Crystal record: C2As2Te (P-3m1)

The formula and the starting structure were drawn at random, so another structure may well be more stable.

How was it computed?
We optimised the atoms and lattice with plane-wave PBE+D3(BJ) in GPAW, keeping the symmetry. For comparison we relaxed it with r2SCAN+D3(BJ) (GPAW) and PBEsol+D3(BJ) (VASP).

Computing times, on virtual CPUs of a shared server
Method | k-points | One run
PBE+D3(BJ) (GPAW) | 14×14×4 | 2.2 min on 2 CPUs
PBEsol+D3(BJ) (VASP) | 14×14×4 | not given
r2SCAN+D3(BJ) (GPAW) | 14×14×4 | 1.9 min on 8 CPUs
One run is the wall time to compute the 5-atom cell from scratch, at fixed geometry with those k-points, plus any analysis of its bands, orbitals and charges, which differs between methods.

The density of states is a broadened average over interpolated bands, and can be 20% or more from the value at the Fermi level itself. The formation energy's elemental references include diamond-cubic C.

Where are the atoms?
The crystal is trigonal (P-3m1). Its primitive cell in POSCAR format:
C2As2Te
1.0
1.5809 -2.7381 0
1.5809 2.7381 0
0 0 9.2013
C As Te
2 2 1
Direct
0 0 0.2417
0 0 0.7583
0.3333 0.6667 0.1489
0.6667 0.3333 0.8511
0 0 0.5

What does the calculation predict?
Formation energy (eV/atom): PBE+D3(BJ) gives 0.812, r2SCAN+D3(BJ) gives 0.822, PBEsol+D3(BJ) gives 0.817
Volume per atom (Å³): PBE+D3(BJ) gives 15.93, r2SCAN+D3(BJ) gives 16.28, PBEsol+D3(BJ) gives 15.38
Density of states at E_F (states/eV per atom): PBE+D3(BJ) gives 0.23, r2SCAN+D3(BJ) gives 0.21, PBEsol+D3(BJ) gives 0.23
Highest phonon at Γ (cm⁻¹): PBE+D3(BJ) gives 594

It has no band gap in PBE+D3(BJ).

What is known of its stability?
At 0 K, PBE+D3(BJ) finds no imaginary vibration at the zone centre. In PBE+D3(BJ) it is unstable against its elements.